Relaxed surfaces of MnTiO4 (Cmmm)

Miller indices refer to the conventional cell with roughly a = 6.4 Å, b = 6.3 Å, c = 2.9 Å. A slab's termination, or an adsorbate's site, needn't be the most stable one. Unless it was free, the lattice is the bulk crystal's, which may come from another functional.

A (100) slab (12 Mn, 48 O and 12 Ti atoms, net moment 2 μB), relaxed in r2SCAN+U:
72
Lattice="5.8529 0 0 0 12.79 0 0 0 23.5616" pbc="T T F"
O 2.923 3.259 6.07
O 5.849 3.21 6.169
O 2.922 9.504 6.159
O 5.848 9.579 6.194
O 1.493 1.191 7.202
O 4.352 1.191 7.201
Ti 1.512 3.17 7.198
Ti 4.335 3.17 7.197
O 1.506 11.602 7.186
O 4.339 11.602 7.186
O 1.45 5.204 7.284
O 4.395 5.204 7.284
O 1.457 7.542 7.254
O 4.387 7.542 7.254
Ti 1.48 9.602 7.265
Ti 4.362 9.602 7.266
Mn 5.849 12.783 7.268
Mn 2.923 6.376 7.496
Mn 5.849 6.392 7.468
Mn 2.923 12.781 7.464
O 2.923 3.183 8.62
O 5.849 3.183 8.713
O 2.922 9.602 8.683
O 5.849 9.603 8.706
O 5.849 6.397 9.246
O 2.922 0 9.276
O 2.923 6.399 9.271
O 5.849 12.784 9.365
O 1.459 1.965 10.547
O 4.385 1.964 10.547
Mn 2.922 3.2 10.537
O 1.461 4.439 10.538
O 4.384 4.439 10.538
Mn 5.849 9.582 10.54
Ti 1.433 12.786 10.531
Ti 4.413 12.786 10.53
Mn 5.849 3.211 10.592
Ti 1.434 6.401 10.585
Ti 4.412 6.401 10.585
O 1.461 8.351 10.558
O 4.384 8.351 10.558
Mn 2.923 9.593 10.569
O 1.46 10.831 10.574
O 4.385 10.831 10.574
O 5.849 6.386 11.749
O 2.923 0.008 11.845
O 2.923 6.394 11.836
O 5.849 0.016 11.867
O 2.923 3.217 12.423
O 5.849 3.204 12.409
O 5.849 9.587 12.408
O 2.922 9.586 12.467
Mn 2.923 0.008 13.626
Mn 5.849 0.01 13.648
Mn 2.923 6.407 13.646
Ti 1.48 3.216 13.847
Ti 4.366 3.216 13.847
Mn 5.849 6.398 13.839
O 1.453 11.626 13.846
O 4.392 11.626 13.846
O 1.457 1.17 13.863
O 4.388 1.17 13.863
O 1.507 5.223 13.919
O 4.338 5.223 13.919
O 1.489 7.598 13.898
O 4.356 7.598 13.898
Ti 1.494 9.596 13.884
Ti 4.348 9.596 13.883
O 5.849 3.217 14.919
O 5.848 9.601 14.939
O 2.923 3.132 14.952
O 2.922 9.664 15.002

A (100) slab with H added as an adsorbate (1 H, 12 Mn, 48 O and 12 Ti atoms, net moment 1.9 μB), relaxed in r2SCAN+U with the first 24 atoms held:
73
Lattice="5.8529 0 0 0 12.79 0 0 0 23.5616" pbc="T T F"
O 2.923 3.259 6.07
O 5.849 3.21 6.169
O 2.922 9.504 6.159
O 5.848 9.579 6.194
O 1.493 1.191 7.202
O 4.352 1.191 7.201
Ti 1.512 3.17 7.198
Ti 4.335 3.17 7.197
O 1.506 11.602 7.186
O 4.339 11.602 7.186
O 1.45 5.204 7.284
O 4.395 5.204 7.284
O 1.457 7.542 7.254
O 4.387 7.542 7.254
Ti 1.48 9.602 7.265
Ti 4.362 9.602 7.266
Mn 5.849 12.783 7.268
Mn 2.923 6.376 7.496
Mn 5.849 6.392 7.468
Mn 2.923 12.781 7.464
O 2.923 3.183 8.62
O 5.849 3.183 8.713
O 2.922 9.602 8.683
O 5.849 9.603 8.706
O 5.85 6.405 9.25
O 2.923 0.006 9.276
O 2.922 6.4 9.274
O 5.85 -0.001 9.366
Ti 1.433 0.001 10.527
Mn 2.927 3.201 10.478
Mn 5.847 3.206 10.535
O 1.468 4.435 10.54
O 4.379 4.435 10.535
Ti 4.412 12.779 10.527
O 1.467 1.968 10.554
O 4.38 1.969 10.55
Ti 1.434 6.409 10.583
Ti 4.411 6.416 10.583
O 1.462 8.355 10.562
O 4.384 8.355 10.561
Mn 2.921 9.596 10.567
Mn 5.851 9.602 10.567
O 1.464 10.84 10.572
O 4.382 10.842 10.571
O 2.923 6.389 11.846
O 5.849 6.379 11.752
O 2.924 0.02 11.852
O 5.849 0.023 11.865
O 2.927 3.214 12.439
O 2.923 9.581 12.447
O 5.849 9.585 12.427
O 5.848 3.213 12.495
Mn 2.922 0.006 13.629
Mn 5.85 0.014 13.64
Ti 1.515 3.224 13.725
Mn 2.922 6.404 13.656
Ti 4.314 3.22 13.786
Mn 5.849 6.388 13.824
O 1.455 1.191 13.861
O 4.389 1.19 13.866
O 1.497 5.192 13.914
O 4.347 5.191 13.915
O 1.502 7.571 13.939
O 4.344 7.572 13.939
Ti 1.473 9.582 13.854
Ti 4.371 9.583 13.853
O 1.455 11.642 13.857
O 4.39 11.642 13.858
O 2.912 3.136 14.936
O 5.849 9.602 14.941
O 2.922 9.676 14.961
O 5.851 3.198 15.059
H 0.053 3.057 16.006

A (100) slab with H added as an adsorbate (1 H, 12 Mn, 48 O and 12 Ti atoms, net moment 3 μB), relaxed in r2SCAN+U with the first 24 atoms held:
73
Lattice="5.8529 0 0 0 12.79 0 0 0 23.5616" pbc="T T F"
O 2.923 3.259 6.07
O 5.849 3.21 6.169
O 2.922 9.504 6.159
O 5.848 9.579 6.194
O 1.493 1.191 7.202
O 4.352 1.191 7.201
Ti 1.512 3.17 7.198
Ti 4.335 3.17 7.197
O 1.506 11.602 7.186
O 4.339 11.602 7.186
O 1.45 5.204 7.284
O 4.395 5.204 7.284
O 1.457 7.542 7.254
O 4.387 7.542 7.254
Ti 1.48 9.602 7.265
Ti 4.362 9.602 7.266
Mn 5.849 12.783 7.268
Mn 2.923 6.376 7.496
Mn 5.849 6.392 7.468
Mn 2.923 12.781 7.464
O 2.923 3.183 8.62
O 5.849 3.183 8.713
O 2.922 9.602 8.683
O 5.849 9.603 8.706
O 5.849 6.397 9.25
O 2.922 6.396 9.275
O 2.922 12.789 9.277
O 5.849 12.776 9.368
O 1.458 1.962 10.541
O 4.386 1.962 10.541
Mn 2.922 3.197 10.537
O 1.46 4.44 10.548
O 4.384 4.44 10.548
Mn 2.922 9.593 10.546
Mn 5.849 9.59 10.511
Ti 1.433 12.786 10.53
Ti 4.412 12.785 10.53
Mn 5.849 3.208 10.591
Ti 1.433 6.4 10.587
Ti 4.412 6.4 10.587
O 1.464 8.356 10.559
O 4.381 8.356 10.559
O 1.463 10.827 10.579
O 4.382 10.827 10.578
O 2.922 0.006 11.848
O 2.922 6.409 11.846
O 5.849 6.404 11.757
O 5.849 0.003 11.87
O 2.922 3.198 12.422
O 5.849 3.182 12.411
O 2.924 9.577 12.506
O 5.848 9.561 12.469
Mn 2.922 12.771 13.627
Mn 2.922 6.387 13.655
Mn 5.849 12.777 13.65
Ti 1.478 3.2 13.84
Ti 4.366 3.2 13.84
Ti 1.399 9.564 13.784
Ti 4.436 9.563 13.769
O 1.456 1.141 13.875
O 4.389 1.141 13.874
O 1.504 5.209 13.918
O 4.34 5.209 13.918
Mn 5.849 6.391 13.85
O 1.46 11.592 13.852
O 4.385 11.591 13.851
O 1.506 7.593 13.964
O 4.338 7.593 13.963
O 2.922 3.115 14.948
O 5.849 3.198 14.918
O 5.847 9.587 14.957
O 2.922 9.683 15.091
H 2.926 9.231 15.937

A (100) slab with H added as an adsorbate (1 H, 12 Mn, 48 O and 12 Ti atoms, net moment 3 μB), relaxed in r2SCAN+U with the first 24 atoms held:
73
Lattice="5.8529 0 0 0 12.79 0 0 0 23.5616" pbc="T T F"
O 2.923 3.259 6.07
O 5.849 3.21 6.169
O 2.922 9.504 6.159
O 5.848 9.579 6.194
O 1.493 1.191 7.202
O 4.352 1.191 7.201
Ti 1.512 3.17 7.198
Ti 4.335 3.17 7.197
O 1.506 11.602 7.186
O 4.339 11.602 7.186
O 1.45 5.204 7.284
O 4.395 5.204 7.284
O 1.457 7.542 7.254
O 4.387 7.542 7.254
Ti 1.48 9.602 7.265
Ti 4.362 9.602 7.266
Mn 5.849 12.783 7.268
Mn 2.923 6.376 7.496
Mn 5.849 6.392 7.468
Mn 2.923 12.781 7.464
O 2.923 3.183 8.62
O 5.849 3.183 8.713
O 2.922 9.602 8.683
O 5.849 9.603 8.706
O 5.848 6.399 9.247
O 2.922 0 9.277
O 2.923 6.401 9.273
O 5.849 12.78 9.368
Ti 1.433 0 10.529
Ti 4.411 0.002 10.529
O 1.459 1.964 10.543
O 4.386 1.964 10.543
Mn 2.922 3.2 10.538
O 1.461 4.443 10.544
O 4.384 4.443 10.544
Mn 2.923 9.596 10.513
Mn 5.849 9.596 10.54
Mn 5.849 3.214 10.589
Ti 1.434 6.404 10.586
Ti 4.41 6.402 10.586
O 1.465 8.361 10.561
O 4.38 8.361 10.561
O 1.466 10.831 10.575
O 4.379 10.831 10.575
O 5.849 6.403 11.749
O 2.922 6.405 11.845
O 2.923 0.006 11.854
O 5.849 0.008 11.869
O 2.922 3.208 12.421
O 5.85 3.192 12.413
O 2.921 9.584 12.463
O 5.848 9.584 12.518
Mn 2.922 0.004 13.636
Mn 5.849 12.787 13.644
Mn 2.923 6.395 13.657
Ti 1.478 3.216 13.843
Ti 4.367 3.215 13.841
Mn 5.849 6.407 13.836
Ti 1.521 9.575 13.773
Ti 4.325 9.576 13.778
O 1.458 1.158 13.873
O 4.388 1.159 13.872
O 1.505 5.221 13.924
O 4.34 5.22 13.922
O 1.501 7.605 13.928
O 4.344 7.604 13.93
O 1.456 11.611 13.868
O 4.389 11.611 13.87
O 2.925 3.123 14.948
O 5.846 3.205 14.921
O 2.921 9.67 14.957
O 5.85 9.601 15.075
H 0.002 9.845 16.002

A (100) slab with H added as an adsorbate (1 H, 12 Mn, 48 O and 12 Ti atoms, net moment 1 μB), relaxed in r2SCAN+U with the first 24 atoms held:
73
Lattice="5.8529 0 0 0 12.79 0 0 0 23.5616" pbc="T T F"
O 2.923 3.259 6.07
O 5.849 3.21 6.169
O 2.922 9.504 6.159
O 5.848 9.579 6.194
O 1.493 1.191 7.202
O 4.352 1.191 7.201
Ti 1.512 3.17 7.198
Ti 4.335 3.17 7.197
O 1.506 11.602 7.186
O 4.339 11.602 7.186
O 1.45 5.204 7.284
O 4.395 5.204 7.284
O 1.457 7.542 7.254
O 4.387 7.542 7.254
Ti 1.48 9.602 7.265
Ti 4.362 9.602 7.266
Mn 5.849 12.783 7.268
Mn 2.923 6.376 7.496
Mn 5.849 6.392 7.468
Mn 2.923 12.781 7.464
O 2.923 3.183 8.62
O 5.849 3.183 8.713
O 2.922 9.602 8.683
O 5.849 9.603 8.706
O 2.923 0.002 9.274
O 2.922 6.406 9.275
O 5.849 6.411 9.252
O 5.85 0.002 9.364
Ti 4.412 -0.001 10.53
Mn 2.92 3.201 10.517
Mn 5.851 3.203 10.501
O 1.466 4.435 10.531
O 4.379 4.437 10.532
Ti 1.433 12.781 10.53
O 1.465 1.971 10.556
O 4.38 1.97 10.557
Ti 1.433 6.421 10.582
Ti 4.414 6.409 10.582
O 1.461 8.356 10.566
O 4.383 8.357 10.565
Mn 2.924 9.6 10.569
Mn 5.846 9.603 10.57
O 1.463 10.843 10.571
O 4.382 10.842 10.571
O 2.922 0.018 11.848
O 2.924 6.382 11.842
O 5.849 6.371 11.756
O 5.849 0.027 11.87
O 2.922 9.595 12.445
O 5.848 9.6 12.431
O 2.922 3.221 12.472
O 5.85 3.235 12.455
Mn 2.921 0.031 13.627
Mn 5.847 0.025 13.649
Ti 4.437 3.239 13.749
Mn 2.922 6.413 13.652
O 4.382 1.212 13.848
Ti 1.397 3.237 13.769
Mn 5.849 6.405 13.841
O 1.46 1.211 13.854
O 1.508 5.202 13.949
O 4.337 5.203 13.949
O 1.502 7.588 13.927
O 4.342 7.587 13.929
Ti 1.47 9.598 13.852
Ti 4.373 9.598 13.854
O 1.452 11.662 13.871
O 4.39 11.662 13.871
O 5.843 3.22 14.94
O 5.849 9.605 14.943
O 2.921 9.686 14.958
O 2.923 3.117 15.069
H 2.936 3.587 15.906

A (100) slab with H added as an adsorbate (1 H, 12 Mn, 48 O and 12 Ti atoms, net moment 3 μB), relaxed in r2SCAN+U with the first 24 atoms held:
73
Lattice="5.8529 0 0 0 12.79 0 0 0 23.5616" pbc="T T F"
O 2.923 3.259 6.07
O 5.849 3.21 6.169
O 2.922 9.504 6.159
O 5.848 9.579 6.194
O 1.493 1.191 7.202
O 4.352 1.191 7.201
Ti 1.512 3.17 7.198
Ti 4.335 3.17 7.197
O 1.506 11.602 7.186
O 4.339 11.602 7.186
O 1.45 5.204 7.284
O 4.395 5.204 7.284
O 1.457 7.542 7.254
O 4.387 7.542 7.254
Ti 1.48 9.602 7.265
Ti 4.362 9.602 7.266
Mn 5.849 12.783 7.268
Mn 2.923 6.376 7.496
Mn 5.849 6.392 7.468
Mn 2.923 12.781 7.464
O 2.923 3.183 8.62
O 5.849 3.183 8.713
O 2.922 9.602 8.683
O 5.849 9.603 8.706
O 2.922 6.4 9.276
O 5.849 6.402 9.253
O 2.922 12.777 9.279
O 5.849 12.776 9.372
Ti 1.433 0.001 10.531
Ti 4.41 0.002 10.53
Mn 2.922 3.194 10.516
Mn 5.848 3.2 10.497
O 1.467 4.428 10.54
O 4.377 4.428 10.539
O 1.464 1.956 10.556
O 4.379 1.956 10.556
Ti 1.432 6.394 10.59
Ti 4.412 6.394 10.589
O 1.46 8.345 10.57
O 4.384 8.345 10.57
Mn 2.922 9.582 10.572
Mn 5.849 9.585 10.583
O 1.461 10.822 10.568
O 4.383 10.822 10.567
O 2.922 6.372 11.848
O 5.848 6.367 11.761
O 5.848 -0.001 11.875
O 2.922 12.782 11.851
O 5.847 3.221 12.448
O 2.922 9.585 12.44
O 2.923 3.201 12.47
O 5.848 9.596 12.452
Mn 2.921 0.006 13.632
Mn 5.848 -0.001 13.655
Ti 4.434 3.21 13.748
Mn 2.92 6.389 13.659
O 1.463 1.19 13.844
O 4.38 1.19 13.845
Ti 1.401 3.209 13.76
Mn 5.846 6.383 13.855
O 1.504 7.562 13.936
O 4.336 7.563 13.937
Ti 1.458 9.573 13.861
Ti 4.38 9.573 13.861
O 1.452 11.64 13.891
O 4.39 11.64 13.891
O 1.508 5.177 13.96
O 4.333 5.177 13.96
O 5.846 3.188 14.933
O 5.846 9.575 14.959
O 2.92 9.667 14.956
O 2.921 3.098 15.074
H 2.924 3.675 15.843

A (100) slab with H added as an adsorbate (1 H, 12 Mn, 48 O and 12 Ti atoms, net moment 3 μB), relaxed in r2SCAN+U with the first 24 atoms held:
73
Lattice="5.8529 0 0 0 12.79 0 0 0 23.5616" pbc="T T F"
O 2.923 3.259 6.07
O 5.849 3.21 6.169
O 2.922 9.504 6.159
O 5.848 9.579 6.194
O 1.493 1.191 7.202
O 4.352 1.191 7.201
Ti 1.512 3.17 7.198
Ti 4.335 3.17 7.197
O 1.506 11.602 7.186
O 4.339 11.602 7.186
O 1.45 5.204 7.284
O 4.395 5.204 7.284
O 1.457 7.542 7.254
O 4.387 7.542 7.254
Ti 1.48 9.602 7.265
Ti 4.362 9.602 7.266
Mn 5.849 12.783 7.268
Mn 2.923 6.376 7.496
Mn 5.849 6.392 7.468
Mn 2.923 12.781 7.464
O 2.923 3.183 8.62
O 5.849 3.183 8.713
O 2.922 9.602 8.683
O 5.849 9.603 8.706
O 5.849 6.396 9.25
O 2.922 6.396 9.275
O 2.922 12.788 9.279
O 5.849 12.776 9.37
O 1.458 1.962 10.541
O 4.387 1.962 10.542
Mn 2.922 3.196 10.538
O 1.461 4.441 10.55
Mn 2.922 9.593 10.547
Mn 5.849 9.59 10.511
Ti 1.434 12.785 10.53
Ti 4.411 12.785 10.529
Mn 5.849 3.211 10.592
O 4.384 4.44 10.551
Ti 1.433 6.4 10.589
Ti 4.412 6.401 10.588
O 1.464 8.356 10.558
O 4.381 8.356 10.558
O 1.463 10.827 10.579
O 4.382 10.828 10.579
O 2.922 6.41 11.846
O 5.849 6.407 11.758
O 2.922 0.007 11.85
O 5.849 0.003 11.873
O 2.922 3.196 12.423
O 5.849 3.182 12.413
O 2.924 9.575 12.504
O 5.848 9.555 12.468
Mn 2.923 12.769 13.629
Mn 2.922 6.386 13.656
Mn 5.849 12.776 13.653
Ti 1.477 3.2 13.84
Ti 4.367 3.2 13.843
Ti 1.4 9.564 13.783
Ti 4.438 9.564 13.77
O 1.454 1.139 13.878
O 4.39 1.139 13.878
O 1.503 5.208 13.918
O 4.341 5.207 13.917
Mn 5.849 6.391 13.853
O 1.462 11.589 13.851
O 4.383 11.589 13.852
O 1.507 7.591 13.971
O 4.337 7.591 13.97
O 2.922 3.113 14.948
O 5.849 3.2 14.92
O 5.847 9.584 14.957
O 2.923 9.681 15.094
H 2.926 9.154 15.895

A (100) slab with H added as an adsorbate (1 H, 12 Mn, 48 O and 12 Ti atoms, net moment 3 μB), relaxed in r2SCAN+U with the first 24 atoms held:
73
Lattice="5.8529 0 0 0 12.79 0 0 0 23.5616" pbc="T T F"
O 2.923 3.259 6.07
O 5.849 3.21 6.169
O 2.922 9.504 6.159
O 5.848 9.579 6.194
O 1.493 1.191 7.202
O 4.352 1.191 7.201
Ti 1.512 3.17 7.198
Ti 4.335 3.17 7.197
O 1.506 11.602 7.186
O 4.339 11.602 7.186
O 1.45 5.204 7.284
O 4.395 5.204 7.284
O 1.457 7.542 7.254
O 4.387 7.542 7.254
Ti 1.48 9.602 7.265
Ti 4.362 9.602 7.266
Mn 5.849 12.783 7.268
Mn 2.923 6.376 7.496
Mn 5.849 6.392 7.468
Mn 2.923 12.781 7.464
O 2.923 3.183 8.62
O 5.849 3.183 8.713
O 2.922 9.602 8.683
O 5.849 9.603 8.706
O 5.848 6.4 9.248
O 2.922 0.001 9.277
O 2.922 6.403 9.275
O 5.848 12.782 9.367
Ti 1.433 0 10.529
Ti 4.411 0.001 10.529
O 1.459 1.965 10.546
O 4.386 1.965 10.546
Mn 2.922 3.201 10.538
O 1.461 4.443 10.542
O 4.384 4.443 10.542
Mn 2.924 9.595 10.514
Mn 5.849 9.597 10.542
Mn 5.849 3.214 10.591
Ti 1.432 6.403 10.585
Ti 4.409 6.402 10.587
O 1.465 8.361 10.564
O 4.381 8.361 10.564
O 1.467 10.831 10.574
O 4.378 10.831 10.575
O 2.921 6.403 11.845
O 5.848 6.401 11.75
O 2.922 0.004 11.852
O 5.849 0.002 11.866
O 2.922 3.211 12.423
O 5.849 3.2 12.411
O 2.922 9.581 12.466
O 5.851 9.59 12.521
Mn 2.922 0.004 13.633
Mn 5.848 12.784 13.645
Mn 2.921 6.394 13.657
Ti 1.477 3.216 13.843
Ti 4.365 3.216 13.842
Mn 5.847 6.405 13.832
Ti 1.507 9.574 13.752
Ti 4.31 9.576 13.802
O 1.455 1.157 13.867
O 4.388 1.158 13.866
O 1.503 5.22 13.926
O 4.339 5.22 13.925
O 1.499 7.602 13.929
O 4.343 7.602 13.932
O 1.456 11.61 13.867
O 4.387 11.611 13.869
O 2.922 3.124 14.949
O 5.848 3.204 14.92
O 2.915 9.664 14.961
O 5.85 9.599 15.077
H 0.021 9.676 16.031

A (100) slab (12 Mn, 48 O and 12 Ti atoms, net moment 2 μB), relaxed in r2SCAN+U with the first 24 atoms held:
72
Lattice="5.8529 0 0 0 12.79 0 0 0 23.5616" pbc="T T F"
O 2.923 3.259 6.07
O 5.849 3.21 6.169
O 2.922 9.504 6.159
O 5.848 9.579 6.194
O 1.493 1.191 7.202
O 4.352 1.191 7.201
Ti 1.512 3.17 7.198
Ti 4.335 3.17 7.197
O 1.506 11.602 7.186
O 4.339 11.602 7.186
O 1.45 5.204 7.284
O 4.395 5.204 7.284
O 1.457 7.542 7.254
O 4.387 7.542 7.254
Ti 1.48 9.602 7.265
Ti 4.362 9.602 7.266
Mn 5.849 12.783 7.268
Mn 2.923 6.376 7.496
Mn 5.849 6.392 7.468
Mn 2.923 12.781 7.464
O 2.923 3.183 8.62
O 5.849 3.183 8.713
O 2.922 9.602 8.683
O 5.849 9.603 8.706
O 2.923 0.007 9.284
O 2.922 6.396 9.278
O 5.849 6.395 9.253
O 5.849 12.785 9.38
Mn 2.923 3.201 10.538
Mn 2.922 9.594 10.543
Mn 5.849 9.596 10.51
Ti 1.435 12.784 10.538
Ti 4.41 12.784 10.537
O 1.458 1.965 10.551
O 4.387 1.965 10.551
Mn 5.849 3.214 10.596
O 1.461 4.444 10.551
O 4.384 4.444 10.551
Ti 1.432 6.408 10.593
Ti 4.413 6.408 10.593
O 1.462 8.357 10.554
O 4.383 8.357 10.553
O 1.465 10.835 10.567
O 4.38 10.835 10.567
O 5.849 6.416 11.771
O 2.922 0.006 11.866
O 2.922 6.416 11.856
O 5.849 12.771 11.895
O 2.923 3.209 12.426
O 5.849 3.193 12.417
O 5.849 9.583 12.44
O 2.923 9.581 12.46
Mn 2.923 12.783 13.645
Mn 2.923 6.397 13.665
Mn 5.849 12.78 13.677
Ti 1.475 3.214 13.84
Ti 4.369 3.214 13.841
Ti 1.403 9.577 13.766
Ti 4.436 9.577 13.756
O 1.444 1.146 13.88
O 4.4 1.146 13.88
O 1.5 5.226 13.925
O 4.345 5.227 13.925
Mn 5.849 6.418 13.878
O 1.486 11.591 13.901
O 4.359 11.591 13.9
O 1.523 7.614 13.969
O 4.322 7.614 13.968
O 2.923 3.115 14.943
O 5.849 3.216 14.92
O 5.848 9.6 14.92
O 2.923 9.629 15.052
